Relaxed structures: amorphous SiO2/HfO2 with an oxide layer of 75% La and 25% Ce

Each slab has the added oxide between SiO2 below and HfO2 above. Learned potentials melted, quenched and relaxed it. DFT then relaxed only its middle, for up to 12 steps.

A slab (Ce2Hf24La6O109Si24), relaxed in r2SCAN:
165
Lattice="10.5 0 0 0 10.5 0 0 0 30" pbc="T T F"
O 6.974 1.133 5.388
O 1.548 0.157 5.612
O 4.211 0.313 5.569
O 9.504 0.503 5.578
O 8.792 3.213 5.578
Si 8.408 1.641 5.977
O 10.424 8.464 6.106
Si 5.689 0.572 6.239
O 9.564 5.928 6.226
Si 2.854 0.858 6.284
Si 0.152 10.073 6.271
O 3.076 2.492 6.359
Si 8.686 4.574 6.523
O 7.142 5.053 6.505
O 6.045 9.573 6.733
Si 9.586 7.378 7.003
O 4.683 4.481 7.122
O 8.088 7.968 7.102
O 5.433 1.809 7.275
Si 4.251 2.934 7.421
O 8.391 1.663 7.611
Si 5.97 5.375 7.568
O 5.741 6.997 7.647
Si 6.633 8.383 7.646
O 2.651 0.529 7.894
O 0.504 2.255 7.949
O 0.215 10.229 7.907
O 9.149 4.119 8.017
Si 9.465 2.589 8.413
Si 1.196 0.878 8.528
O 10.138 7.206 8.536
O 3.826 2.789 8.96
O 6.43 4.784 9.004
O 6.766 9.087 9.088
O 5.73 0.958 9.869
O 8.963 2.52 9.922
O 1.3 0.871 10.121
Si 4.595 2.075 10.232
Si 10.212 7.252 10.166
Si 6.033 9.92 10.262
Si 5.809 4.771 10.509
O 4.738 5.909 10.715
O 9.376 5.977 10.75
O 1.251 6.993 10.707
O 4.762 9.146 10.782
O 9.589 8.601 10.895
O 5.322 3.306 10.963
O 3.559 1.382 11.254
Si 2.148 0.624 11.501
O 9.47 0.714 11.512
Si 8.712 2.176 11.46
O 7.056 5.12 11.543
O 7.191 9.703 11.454
Si 8.789 9.747 11.778
Si 8.623 5.13 11.893
O 2.079 9.621 12.038
O 9.286 3.632 12.132
Si 1.606 6.268 12.117
La 5.383 7.525 12.14
O 1.317 4.701 12.182
O 7.364 1.951 12.267
O 1.461 1.408 12.801
O 3.062 6.488 12.89
O 0.593 7.013 13.203
O 8.653 5.973 13.312
O 8.925 9.626 13.39
Ce 0.946 3.254 13.753
La 0.782 9.522 13.881
O 4.84 8.803 13.982
O 5.175 5.702 14.221
Si 9.957 6.384 14.235
Si 3.562 5.719 14.272
La 7.502 1.313 14.404
O 2.982 4.222 14.545
O 9.667 2.207 14.567
O 10.43 5.002 14.918
O 9.75 7.627 15.201
Si 5.528 8.794 15.393
O 7.324 3.599 15.465
O 2.978 6.502 15.601
O 6.62 7.568 15.602
Hf 6.556 5.436 15.761
O 6.339 10.169 15.791
O 1.492 9.206 16.028
O 1.069 3.053 16.247
Ce 9.38 3.284 16.502
O 4.434 8.738 16.622
La 8.473 8.531 16.806
O 8.571 1.206 16.88
La 2.684 4.322 16.945
O 8.197 5.788 16.965
Hf 2.591 7.962 16.971
O 5.204 5.228 17.161
O 1.402 6.214 17.923
La 5.02 0.235 17.983
O 2.747 9.559 18.474
O 7.151 9.822 18.524
O 3.029 1.817 18.613
O 6.63 1.92 18.727
O 10.457 2.003 18.708
O 8.816 3.831 18.729
O 6.786 7.295 18.721
O 9.655 7.569 18.653
O 10.144 10.045 18.683
O 3.584 7.136 18.753
Hf 8.453 0.884 18.851
Hf 8.469 5.907 18.976
Hf 1.387 0.514 19.096
Hf 5.241 6.018 19.081
Si 1.209 5.863 19.494
O 4.634 4.148 19.626
O 1.913 4.384 19.697
O 6.902 5.056 19.983
O 10.236 5.336 19.99
O 4.953 9.62 20.091
Hf 10.197 3.266 20.21
Hf 3.246 2.901 20.298
Hf 6.524 3.123 20.262
Hf 3.274 8.505 20.25
Hf 6.795 8.669 20.284
Hf 10.02 8.692 20.294
O 1.533 7.041 20.593
O 1.425 9.656 20.595
O 8.446 9.894 20.621
O 8.467 2.174 20.705
O 1.4 1.924 20.773
O 4.988 7.161 20.828
O 8.409 7.262 20.814
O 4.937 1.932 20.857
O 3.185 3.131 22.437
O 6.696 3.129 22.44
O 10.192 3.131 22.44
O 3.188 8.379 22.432
O 6.696 8.379 22.434
O 10.191 8.379 22.433
O 3.187 0.602 22.632
O 6.692 0.601 22.629
O 10.189 0.603 22.635
O 6.689 5.849 22.629
O 10.188 5.85 22.633
O 3.191 5.851 22.633
Hf 1.438 1.718 22.924
Hf 4.939 1.716 22.916
Hf 8.441 1.719 22.922
Hf 1.438 6.965 22.914
Hf 4.94 6.966 22.917
Hf 8.44 6.967 22.915
Hf 3.188 4.379 24.024
Hf 6.689 4.382 24.023
Hf 10.188 4.38 24.026
Hf 3.188 9.627 24.019
Hf 6.691 9.63 24.019
Hf 10.189 9.627 24.02
O 1.438 0.273 24.45
O 4.94 0.275 24.442
O 8.439 0.277 24.449
O 1.441 3.083 24.4
O 4.936 3.084 24.388
O 8.444 3.085 24.398
O 1.438 5.527 24.447
O 4.941 5.527 24.45
O 8.435 5.528 24.447
O 1.442 8.33 24.389
O 4.94 8.334 24.388
O 8.442 8.333 24.39

A slab (Ce2Hf24La6O109Si24), relaxed in r2SCAN:
165
Lattice="10.5 0 0 0 10.5 0 0 0 30" pbc="T T F"
O 3.003 5.303 5.428
O 2.218 7.992 5.462
O 0.328 6.162 5.661
O 0.389 10.054 5.698
O 3.007 0.001 5.991
O 3.948 2.685 5.982
Si 1.937 6.441 5.966
O 8.006 0.011 6.119
O 5.602 4.932 6.208
O 9.13 8.247 6.187
Si 1.809 9.397 6.224
Si 4.059 4.326 6.274
O 8.254 5.712 6.426
Si 9.542 6.713 6.539
Si 9.46 9.825 6.482
Si 3.913 1.186 6.701
O 5.473 0.71 6.857
Si 6.841 5.403 7.206
Si 6.946 0.243 7.363
O 2.064 6.485 7.591
O 3.537 4.511 7.755
O 1.465 8.93 7.786
O 6.519 6.773 8.029
O 9.767 10.467 7.972
O 3.166 1.264 8.146
O 10.076 6.903 8.066
O 6.835 9.361 8.233
O 7.665 1.368 8.314
O 7.048 4.171 8.261
Si 1.074 7.456 8.427
Si 9.141 1.09 8.988
Si 6.793 7.977 9.088
O 10.055 2.446 9.224
Si 3.529 4.379 9.393
Si 3.137 1.327 9.721
Si 6.478 4.077 9.811
O 5.028 4.809 9.844
O 1.533 7.658 9.946
O 3.482 2.879 10.049
O 8.099 7.644 9.977
O 1.63 1.082 10.148
O 2.364 5.252 10.12
O 5.569 8.358 10.097
O 4.05 0.147 10.347
O 6.47 2.527 10.334
O 8.497 0.618 10.416
Si 0.455 2.04 10.709
O 7.28 4.934 10.942
O 10.242 6.247 10.895
Si 1.398 6.349 10.895
Si 5.067 9.594 11.03
Si 7.231 1.329 11.143
Si 9.11 7.387 11.229
O 0.808 3.405 11.4
O 6.258 0.095 11.572
O 9.668 8.834 11.674
O 10.464 0.969 11.887
O 4.445 8.808 12.296
Si 7.114 5.629 12.405
O 1.823 6.472 12.427
O 7.768 2.005 12.507
O 8.288 6.74 12.492
Si 10.335 10.014 12.602
O 5.711 6.386 12.683
O 1.182 9.358 13.206
La 1.382 4.24 13.4
Si 4.961 7.686 13.372
O 7.314 4.404 13.505
Si 8.232 3.017 13.659
O 9.766 3.385 13.907
O 9.29 10.346 13.878
O 3.678 7.112 14.195
Hf 1.61 7.695 14.313
O 5.847 8.458 14.476
O 0.717 5.968 14.894
O 2.051 2.693 15.03
O 7.797 2.354 15.084
La 6.395 0.177 15.225
O 10.191 8.32 15.185
Si 9.724 9.847 15.388
O 5.155 2.289 15.7
O 7.121 6.085 15.844
O 0.447 0.23 15.969
Ce 6.604 4.153 16.12
O 2.298 8.236 16.112
La 10.177 2.436 16.192
La 9.432 6.526 16.36
O 8.43 10.02 16.388
La 4.522 7.541 16.485
Ce 3.332 2.699 16.637
O 5.076 9.859 16.775
O 4.665 4.697 16.925
O 8.739 4.239 17.077
O 1.202 3.709 17.308
La 1.531 9.625 17.923
O 9.883 8.381 18.249
O 10.03 0.812 18.504
O 3.369 0.897 18.457
O 3.586 8.582 18.505
O 6.795 0.741 18.64
O 6.619 3.482 18.584
O 6.734 8.682 18.572
O 10.213 5.733 18.718
O 3.229 6.012 18.734
O 3.3 3.485 18.829
O 6.702 5.975 18.751
Hf 8.45 9.859 18.785
Hf 5.069 9.967 18.858
Hf 1.593 4.736 18.989
Hf 8.325 4.7 19.037
Hf 4.967 4.694 19.119
O 1.434 8.395 20.037
O 8.653 3.1 20.134
Hf 10.229 7.321 20.137
Hf 3.218 1.958 20.215
Hf 6.745 2.039 20.171
O 1.221 3.17 20.157
Hf 3.242 7.433 20.213
Hf 6.734 7.422 20.233
Hf 10.285 1.739 20.268
O 8.529 8.5 20.384
O 5.035 3.199 20.518
O 5.033 8.541 20.484
O 8.47 0.61 20.647
O 4.96 0.709 20.599
O 1.538 0.701 20.677
O 1.472 5.951 20.693
O 4.974 5.994 20.684
O 8.474 5.952 20.668
O 3.235 1.843 22.345
O 6.732 1.843 22.341
O 10.234 1.845 22.342
O 3.236 7.09 22.328
O 6.739 7.094 22.327
O 10.242 7.091 22.326
O 3.239 4.561 22.528
O 6.737 4.564 22.52
O 10.238 4.563 22.526
O 3.237 9.815 22.532
O 6.736 9.817 22.536
O 10.239 9.817 22.53
Hf 1.487 0.431 22.824
Hf 4.986 0.432 22.828
Hf 8.488 0.432 22.825
Hf 1.489 5.678 22.808
Hf 4.988 5.68 22.807
Hf 8.488 5.681 22.806
Hf 3.238 3.096 23.926
Hf 6.737 3.099 23.921
Hf 10.236 3.097 23.924
Hf 3.237 8.339 23.916
Hf 6.738 8.341 23.918
Hf 10.239 8.34 23.913
O 1.483 1.798 24.299
O 4.989 1.801 24.302
O 8.485 1.803 24.297
O 1.488 4.241 24.342
O 4.989 4.245 24.342
O 8.484 4.247 24.34
O 1.487 7.042 24.284
O 4.991 7.047 24.279
O 8.49 7.048 24.279
O 1.487 9.484 24.346
O 8.49 9.489 24.346
O 4.984 9.488 24.351

A slab (Ce2Hf24La6O109Si24), relaxed in r2SCAN:
165
Lattice="10.5 0 0 0 10.5 0 0 0 29" pbc="T T F"
O 0.218 3.483 5.047
O 7.656 1.917 5.121
O 2.867 2.865 5.085
O 5.545 3.432 5.052
O 0.972 0.906 5.184
O 0.403 8.743 5.241
O 8.999 10.304 5.24
O 10.279 6.094 5.358
O 8.203 4.44 5.456
Si 1.363 2.436 5.574
Si 7.058 3.302 5.669
Si 9.795 4.607 5.808
O 2.228 7.192 5.77
Si 0.024 10.211 5.762
Si 4.264 2.882 5.931
Si 7.805 0.562 5.985
Si 0.621 7.326 5.981
O 6.435 10.212 5.981
O 4.045 9.175 6.231
O 4.459 1.349 6.46
Si 3.308 7.849 6.779
Si 5.028 10.358 6.764
O 4.31 6.599 7.069
O 1.403 2.57 7.196
O 6.815 3.069 7.239
O 4.238 3.925 7.189
O 10.083 4.404 7.419
O 0.079 10.281 7.399
O 8.265 0.832 7.53
O 2.075 5.135 7.6
O 0.199 7.421 7.565
Si 3.682 5.298 7.822
Si 1.043 3.939 7.995
O 2.537 8.238 8.168
O 5.268 10.115 8.343
Si 9.358 0.05 8.452
Si 6.439 3.048 8.822
Si 1.077 8.005 8.794
O 8.739 9.108 8.903
O 4.976 2.413 9.133
O 3.908 5.361 9.41
O 6.394 4.567 9.502
O 0.976 3.826 9.578
O 0.751 9.397 9.649
O 9.591 0.975 9.761
O 7.403 2.215 9.81
O 1.347 7.227 10.261
Si 5.097 4.965 10.426
O 6.804 7.863 10.372
Si 8.2 8.658 10.373
La 5.005 9.352 10.425
O 2.771 2.189 10.572
Si 4.391 2.178 10.64
Si 8.266 1.193 10.69
Si 1.605 3.229 10.943
Si 1.379 8.786 11.033
O 7.737 10.177 11.009
O 9.165 7.656 11.2
O 5.001 0.933 11.375
O 4.727 3.643 11.361
O 2.837 9.295 11.405
O 0.42 2.409 11.649
O 5.2 6.077 11.561
O 1.994 4.438 11.962
O 8.484 1.907 12.158
O 9.363 4.528 12.276
La 7.431 6.401 12.328
Si 9.701 2.981 12.52
Ce 0.551 6.243 12.496
O 0.667 8.662 12.467
La 3.899 5.005 13.438
O 2.35 6.769 13.421
O 7.253 8.405 13.505
O 4.571 8.488 13.527
O 6.324 4.841 13.739
O 1.695 0.773 13.813
Ce 2.477 9.211 13.852
O 10.062 2.552 14.062
Si 5.943 8.861 14.284
O 10.406 6.014 14.473
O 5.89 10.481 14.681
Si 0.902 1.806 14.785
La 8.136 0.941 14.85
Si 6.309 4.258 15.255
O 1.833 2.921 15.466
O 7.288 2.968 15.532
O 4.715 3.999 15.511
O 1.073 8.668 15.543
O 0.057 0.851 15.837
O 5.924 8.28 15.837
O 3.254 10.198 16.025
O 6.942 5.399 16.232
Hf 0.27 6.872 16.186
O 8.887 7.555 16.361
Hf 5.155 10.312 16.662
O 7.355 0.226 16.876
O 2.189 6.537 16.901
Hf 1.412 10.171 17.012
Hf 7.197 7.255 17.126
La 3.124 3.342 17.362
La 8.369 3.969 17.738
O 4.851 1.479 17.776
O 10.233 5.525 17.768
O 4.81 8.793 18.035
O 10.219 9.304 17.99
O 1.649 1.281 18.23
O 4.311 5.425 18.218
O 9.356 1.82 18.302
Hf 3.296 7.228 18.372
O 2.177 9.024 18.534
Hf 8.531 10.439 18.487
O 7.189 5.959 18.731
O 7.461 8.619 18.682
O 6.721 3.406 19.181
O 1.584 3.732 19.184
Hf 0.386 2.049 19.59
Hf 0.466 5.352 19.65
Hf 5.546 1.831 19.683
Hf 5.636 5.168 19.665
O 1.875 6.85 19.748
O 7.017 0.366 19.762
Hf 0.571 8.647 19.753
Hf 5.806 9.052 19.791
O 4.771 7.183 20.14
O 10.018 0.049 20.185
O 4.513 0.071 20.235
O 4.424 3.488 20.204
O 9.717 3.737 20.158
O 9.843 7.136 20.181
O 0.487 1.859 21.836
O 5.737 1.858 21.834
O 0.489 5.36 21.837
O 5.739 5.361 21.836
O 0.488 8.859 21.836
O 5.739 8.859 21.837
O 3.21 1.857 22.03
O 8.46 1.857 22.03
O 3.209 5.356 22.031
O 8.461 5.356 22.032
O 3.211 8.855 22.032
O 8.46 8.856 22.032
Hf 4.323 0.106 22.319
Hf 9.574 0.106 22.318
Hf 4.324 3.606 22.319
Hf 9.575 3.606 22.32
Hf 4.325 7.106 22.321
Hf 9.574 7.107 22.32
Hf 1.738 1.855 23.42
Hf 6.987 1.855 23.42
Hf 1.738 5.354 23.422
Hf 6.989 5.354 23.421
Hf 1.739 8.853 23.421
Hf 6.988 8.854 23.42
O 0.442 0.108 23.793
O 2.884 0.104 23.842
O 5.692 0.11 23.792
O 8.134 0.104 23.842
O 0.442 3.608 23.794
O 2.884 3.605 23.845
O 5.693 3.609 23.791
O 8.134 3.604 23.844
O 0.442 7.11 23.796
O 2.883 7.102 23.844
O 5.691 7.109 23.795
O 8.133 7.104 23.843

A slab (Ce2Hf24La6O109Si24), relaxed in r2SCAN:
165
Lattice="10.5 0 0 0 10.5 0 0 0 29" pbc="T T F"
O 1.528 5.65 5.001
O 10.086 7.745 5.101
O 4.692 8.739 5.142
O 2.846 0.21 5.25
O 2.357 2.89 5.203
O 7.409 8.107 5.189
O 0.362 1.265 5.276
O 3.949 4.829 5.626
O 2.122 8.178 5.621
Si 0.961 7.053 5.683
O 8.904 10.155 5.67
Si 1.901 1.433 5.764
Si 2.369 4.428 5.756
Si 8.849 8.543 5.822
Si 3.306 9.261 5.848
O 8.444 2.309 5.902
O 6.804 4.389 5.915
Si 5.981 8.136 5.952
Si 9.491 1.085 6.122
Si 5.364 5.053 6.396
O 5.612 6.641 6.436
Si 8.04 3.655 6.725
O 9.398 4.539 6.977
O 1.598 4.3 7.212
O 0.579 6.617 7.2
O 6.166 9.104 7.26
O 1.927 1.31 7.397
O 8.875 8.168 7.396
O 3.611 9.394 7.448
O 9.86 1.13 7.709
Si 0.256 5.11 7.715
O 5.057 4.369 7.827
O 7.438 3.297 8.202
Si 4.966 9.235 8.339
Si 0.757 1.27 8.514
O 5.261 0.248 8.766
Si 6.06 3.748 8.947
Si 8.75 8.2 9.034
O 0.223 5.053 9.318
O 1.114 10.429 9.292
O 8.147 6.815 9.524
O 0.551 2.463 9.558
O 4.8 8.26 9.612
O 7.859 9.482 9.598
O 5.541 2.507 9.799
O 10.157 8.39 9.903
Si 5.148 0.996 10.142
O 2.211 8.129 10.115
O 6.101 4.852 10.178
Si 1.002 9.197 10.286
Si 0.344 3.834 10.379
Si 3.675 7.778 10.705
O 3.812 6.145 10.79
O 3.735 0.866 10.859
O 6.162 0.273 11.228
Si 7.5 9.77 11.163
O 9.539 3.871 11.317
O 1.673 3.957 11.299
Si 4.962 5.153 11.338
La 8.033 6.072 11.641
O 1.148 9.882 11.769
O 4.233 3.811 11.935
O 8.595 0.1 12.017
O 7.305 8.413 12.011
O 3.798 8.347 12.206
Si 2.706 3.45 12.422
O 5.811 5.71 12.568
Ce 3.994 0.21 12.905
La 9.074 2.153 12.897
O 2.652 1.986 13.017
Si 0.967 9.729 13.386
O 0.364 8.253 13.632
O 2.473 4.498 13.702
O 7.826 4.023 13.832
O 8.685 6.728 13.801
O 10.492 0.36 13.976
La 2.416 7.119 14.069
La 8.507 8.971 14.138
O 2.412 9.665 14.159
O 5.251 1.011 14.302
O 0.323 2.947 14.479
La 5.42 4.395 14.616
Si 1.323 4.147 14.925
O 0.504 5.55 14.953
O 8.241 1.185 15.109
Hf 8.757 5.202 15.075
O 4.335 6.439 15.198
O 6.38 8.82 15.68
O 6.98 5.826 15.887
Ce 10.028 1.325 16.085
O 2.297 3.822 16.166
O 9.615 9.594 16.263
La 6.146 0.54 16.386
O 9.315 3.855 16.483
Hf 5.62 7.25 16.541
O 5.898 3.134 16.567
O 3.955 7.852 17.704
O 7.963 2.169 17.881
Si 6.693 3.252 17.946
O 4.09 0.163 17.963
O 0.652 2.591 17.981
O 4.091 5.096 18.02
O 0.841 0.031 18.081
O 0.926 7.998 18.1
Hf 2.398 4.051 18.185
O 0.695 5.186 18.185
Hf 9.676 9.204 18.231
O 7.846 10.131 18.174
O 7.54 4.572 18.419
Hf 9.592 3.836 18.466
O 6.247 7.166 18.537
Hf 2.602 9.135 18.469
O 5.861 2.49 19.137
O 9.207 7.503 19.219
O 2.713 2.463 19.435
Hf 4.266 6.433 19.456
Hf 7.834 0.976 19.631
Hf 4.334 1.174 19.65
Hf 0.847 1.345 19.624
Hf 0.773 6.6 19.611
Hf 7.617 6.226 19.656
O 9.52 2.357 19.892
O 2.627 7.734 19.913
O 2.449 5.227 20.036
O 9.502 5.186 20.108
O 9.605 10.34 20.065
O 2.538 10.462 20.118
O 6.019 0.085 20.182
O 5.874 5.362 20.251
O 0.747 1.145 21.771
O 4.248 1.144 21.773
O 7.75 1.147 21.773
O 0.75 6.394 21.771
O 4.248 6.394 21.768
O 7.748 6.396 21.771
O 0.752 3.868 21.967
O 4.25 3.867 21.968
O 7.75 3.869 21.966
O 0.754 9.119 21.969
O 4.251 9.117 21.969
O 7.75 9.119 21.968
Hf 2.501 4.982 22.255
Hf 6 4.983 22.254
Hf 9.501 4.983 22.253
Hf 2.503 10.233 22.259
Hf 6.001 10.233 22.258
Hf 9.502 10.232 22.256
Hf 0.751 2.396 23.356
Hf 4.251 2.397 23.358
Hf 7.751 2.397 23.356
Hf 0.752 7.646 23.355
Hf 4.25 7.645 23.355
Hf 7.75 7.647 23.355
O 2.499 1.105 23.728
O 6 1.104 23.728
O 9.501 1.101 23.728
O 2.503 6.354 23.725
O 5.999 6.353 23.725
O 9.499 6.351 23.726
O 2.501 3.546 23.785
O 6.001 3.545 23.782
O 9.501 3.542 23.779
O 2.501 8.794 23.787
O 6 8.794 23.784
O 9.501 8.791 23.779

A slab (Ce2Hf24La6O109Si24), relaxed in r2SCAN:
165
Lattice="10.5 0 0 0 10.5 0 0 0 30" pbc="T T F"
O 2.196 9.582 5.459
O 3.457 1.497 5.599
O 4.907 9.695 5.618
O 2.229 6.995 5.744
O 3.56 4.339 5.842
O 10.252 8.343 5.975
Si 3.481 10.419 6.03
Si 1.383 8.343 6.178
O 7.583 8.795 6.229
Si 3.714 2.834 6.528
Si 2.72 5.62 6.508
O 10.402 2.577 6.739
Si 6.082 9.27 6.694
O 9.355 0.16 6.814
O 1.267 4.969 6.829
Si 9.071 9.065 6.885
O 5.261 2.635 7.049
O 6.335 0.138 7.51
Si 0.986 3.529 7.503
Si 9.438 1.567 7.595
O 2.467 2.821 7.625
O 5.471 8.047 7.558
O 7.912 2.169 7.748
O 3.37 10.364 7.67
O 3.667 6.087 7.755
O 1.453 8.596 7.784
Si 6.341 1.71 7.865
O 9.073 8.654 8.474
Si 4.519 7.212 8.567
Si 2.511 9.425 8.688
O 0.241 3.894 8.876
O 10.253 1.353 8.989
O 9.43 6.233 9.215
O 3.45 8.221 9.278
O 5.833 1.959 9.402
O 5.399 6.525 9.735
Si 9.034 7.695 9.754
Si 10.153 4.94 9.914
O 2.044 10.159 10.038
Si 9.837 2.084 10.436
O 7.589 7.825 10.412
O 9.284 3.743 10.656
O 0.822 5.668 10.766
Si 5.592 2.162 11.008
Si 6.17 7.255 10.965
O 10.061 7.992 11.005
O 8.725 1.285 11.251
O 0.718 2.123 11.279
O 4.063 2.651 11.438
O 5.367 8.572 11.382
O 5.815 0.658 11.631
Si 0.773 7.049 11.623
O 2.071 7.992 11.596
Si 2.197 9.608 11.578
O 6.648 3.183 11.653
O 6.419 6.268 12.204
Si 5.155 9.86 12.348
O 3.536 10.031 12.368
O 0.951 10.256 12.395
Si 0.836 1.377 12.721
Si 3.327 3.033 12.861
O 2.509 4.456 12.857
Ce 8.337 3.249 12.987
La 8.388 10.028 13.001
O 0.63 6.537 13.147
O 2.23 1.898 13.33
O 10.436 4.02 13.49
O 10.003 1.429 13.636
Si 1.178 4.998 13.704
Si 7.117 6.477 13.688
O 8.091 7.774 13.669
O 5.968 9.666 13.707
O 4.437 3.045 14.011
O 7.988 5.137 14.014
O 6.97 2.419 14.466
O 6.053 6.556 14.904
Si 5.468 2.512 15.181
O 1.64 5.444 15.17
O 8.78 10.025 15.215
O 1.06 9.932 15.514
La 0.14 7.766 15.611
O 4.997 1.133 15.868
La 6.842 8.766 15.927
Ce 10.243 1.104 16.054
La 3.771 5.961 16.146
O 5.476 3.779 16.235
La 7.598 4.744 16.498
La 3.162 10.217 16.509
O 1.697 1.78 16.744
O 8.62 7.255 16.664
O 8.835 2.702 16.759
O 2.051 7.659 16.758
O 4.881 7.988 16.82
O 10.239 0.95 18.348
O 6.871 6.284 18.414
O 3.608 1.052 18.467
O 6.951 1.133 18.508
O 3.476 3.577 18.528
O 0.007 6.294 18.47
O 3.55 6.292 18.464
O 10.469 8.788 18.456
O 6.994 8.852 18.489
O 6.992 3.652 18.584
Hf 1.767 2.337 18.708
O 0.045 3.508 18.672
O 3.399 8.924 18.677
Hf 1.711 7.537 18.818
Hf 8.759 7.488 18.76
Hf 5.255 2.291 18.862
Hf 8.708 2.311 18.859
Hf 5.21 7.607 18.86
Hf 10.425 10.154 20.013
O 1.665 0.843 20.101
Hf 0.018 4.935 20.074
Hf 3.476 4.923 20.083
Hf 6.944 4.997 20.115
Hf 6.993 10.23 20.051
Hf 3.459 10.273 20.133
O 8.706 6.069 20.218
O 8.723 0.832 20.337
O 5.239 0.888 20.344
O 1.77 6.082 20.274
O 5.21 6.111 20.341
O 5.231 3.55 20.498
O 1.791 3.57 20.537
O 8.712 3.572 20.529
O 1.652 8.824 20.515
O 8.727 8.795 20.455
O 5.249 8.858 20.498
O 3.474 4.714 22.203
O 6.976 4.716 22.202
O 10.475 4.715 22.201
O 3.471 9.962 22.183
O 6.973 9.963 22.185
O 10.474 9.963 22.183
O 3.479 2.189 22.392
O 6.978 2.192 22.393
O 10.476 2.192 22.392
O 3.476 7.437 22.386
O 6.975 7.437 22.385
O 10.475 7.437 22.384
Hf 1.728 3.306 22.688
Hf 5.227 3.306 22.689
Hf 8.726 3.308 22.688
Hf 1.726 8.554 22.668
Hf 5.226 8.554 22.668
Hf 8.726 8.553 22.668
Hf 3.477 0.716 23.771
Hf 6.977 0.717 23.772
Hf 10.476 0.717 23.771
Hf 3.475 5.974 23.782
Hf 6.975 5.974 23.782
Hf 10.475 5.973 23.781
O 1.727 9.929 24.136
O 5.224 9.928 24.135
O 8.729 9.926 24.136
O 1.727 1.867 24.207
O 5.229 1.866 24.21
O 8.727 1.866 24.21
O 1.724 4.681 24.157
O 5.225 4.682 24.156
O 8.724 4.681 24.157
O 1.724 7.123 24.201
O 5.225 7.124 24.203
O 8.725 7.123 24.203

A slab (Ce2Hf24La6O109Si24), relaxed in r2SCAN:
165
Lattice="10.5 0 0 0 10.5 0 0 0 30" pbc="T T F"
O 2.8 1.732 5.37
O 3.78 4.45 5.463
O 2.109 9.531 5.603
O 5.702 6.305 5.718
O 2.849 6.98 5.795
Si 4.111 5.93 6.114
Si 3.501 2.99 6.152
O 8.087 7.658 6.189
Si 2.239 0.499 6.301
Si 1.842 8.138 6.444
O 0.204 7.961 6.501
O 4.866 2.257 6.642
O 8.111 5.045 6.591
Si 7.133 6.383 6.59
O 0.777 1.049 6.728
O 9.102 10.183 6.706
O 8.94 2.442 7.015
Si 9.228 8.556 6.958
Si 9.775 1.052 7.315
O 2.535 3.349 7.417
O 3.264 0.193 7.582
Si 8.142 3.76 7.616
O 4.159 5.885 7.738
O 6.579 3.515 7.894
O 2.259 8.384 8.013
Si 5.511 2.351 8.117
O 6.653 6.576 8.133
O 4.837 8.443 8.146
O 8.918 8.432 8.549
Si 3.508 9.333 8.476
Si 5.133 6.892 8.581
O 6.283 1.079 8.762
O 9.939 0.973 8.935
Si 2.794 3.078 8.986
O 8.663 4.085 9.127
O 4.367 2.756 9.185
O 1.719 2.066 9.553
O 2.916 4.378 10.056
O 4.478 6.985 10.089
Si 8.539 8.461 10.126
O 3.432 9.442 10.081
Si 0.311 1.543 10.18
O 7.768 9.876 10.206
Si 6.825 0.697 10.302
O 7.678 7.088 10.514
Si 8.573 3.382 10.568
O 7.691 2.066 10.69
O 10.141 2.973 10.816
O 5.785 4.973 10.823
Si 3.578 8.064 10.986
O 9.939 8.339 10.975
O 1.994 7.467 11.087
Si 4.259 4.356 11.193
O 5.742 0.462 11.439
O 0.39 0.569 11.382
Si 7.1 5.816 11.368
O 8.262 4.647 11.55
La 1.077 4.931 11.784
Si 0.691 8.048 11.948
O 4.32 2.981 11.97
O 3.523 5.321 12.318
O 4.258 8.306 12.404
O 1.676 3.194 12.812
O 6.802 6.445 12.838
O 7.531 9.112 12.823
O 1.301 9.202 12.885
O 0.317 6.837 12.998
Ce 5.601 10.293 13.533
La 0.663 1.242 13.588
Si 7.372 7.795 13.68
Hf 3.474 3.368 13.891
Ce 4.56 6.428 14.078
O 5.405 4.092 14.428
Si 1.857 8.938 14.437
O 4.452 1.658 14.465
O 6.992 1.037 14.561
O 8.54 7.323 14.637
O 6.075 8.116 14.616
O 2.788 7.691 14.734
O 2.387 10.426 14.666
O 2.994 5.061 15.001
O 10.254 4.793 15.056
Hf 10.313 6.71 15.177
O 2.223 2.498 15.291
O 0.467 8.802 15.266
O 9.904 1.429 15.498
Hf 6.142 2.553 15.479
O 4.692 9.947 15.771
Hf 3.326 0.917 16.212
O 5.021 6.278 16.166
La 0.249 3.274 16.681
O 7.569 3.102 16.785
O 1.244 6.416 16.811
La 9.649 10.13 16.77
Hf 3.209 5.864 16.936
O 4.937 1.94 17.049
La 5.57 8.376 17.061
O 9.567 7.47 17.157
O 1.505 1.119 17.272
O 3.58 7.51 17.988
Si 0.215 6.761 18.07
O 3.192 4.512 18.316
Si 7.587 3.419 18.382
O 6.69 10.123 18.448
O 3.534 10.402 18.371
O 7.132 4.993 18.57
O 10.405 5.276 18.593
O 9.11 3.081 18.869
O 10.446 10.322 18.855
Hf 5.214 1.103 18.987
Hf 1.815 0.904 19.215
O 6.545 2.524 19.235
O 0.83 7.673 19.27
O 1.174 2.713 19.715
O 5.814 7.669 19.719
O 3.638 2.056 19.86
O 8.437 7.794 20.095
La 3.384 8.356 20.075
Hf 3.29 3.992 20.227
Hf 10.302 4.117 20.226
Hf 6.884 5.979 20.203
Hf 10.152 9.009 20.342
Hf 6.983 9.278 20.275
O 5.022 5.126 20.727
O 5.206 10.29 20.702
O 1.64 5.049 20.81
O 1.606 10.019 20.752
O 8.634 10.3 20.835
O 8.612 5.114 20.859
O 3.355 3.771 22.437
O 6.855 3.77 22.439
O 10.354 3.772 22.441
O 3.355 9.02 22.438
O 6.854 9.02 22.438
O 10.353 9.022 22.437
O 3.355 1.047 22.633
O 6.855 1.048 22.635
O 10.354 1.048 22.634
O 3.355 6.298 22.635
O 6.856 6.297 22.635
O 10.356 6.299 22.631
Hf 1.604 5.185 22.923
Hf 5.105 5.185 22.923
Hf 8.605 5.185 22.922
Hf 1.604 10.435 22.92
Hf 5.105 10.435 22.922
Hf 8.604 10.436 22.922
Hf 3.355 2.521 24.021
Hf 6.855 2.522 24.023
Hf 10.355 2.521 24.023
Hf 3.355 7.771 24.022
Hf 6.856 7.77 24.022
Hf 10.355 7.77 24.02
O 1.604 1.375 24.445
O 5.105 1.375 24.447
O 8.605 1.377 24.447
O 1.608 3.815 24.395
O 5.101 3.816 24.395
O 8.602 3.817 24.397
O 1.604 6.625 24.447
O 5.106 6.625 24.447
O 8.607 6.624 24.447
O 1.603 9.066 24.393
O 5.104 9.065 24.395
O 8.603 9.065 24.395
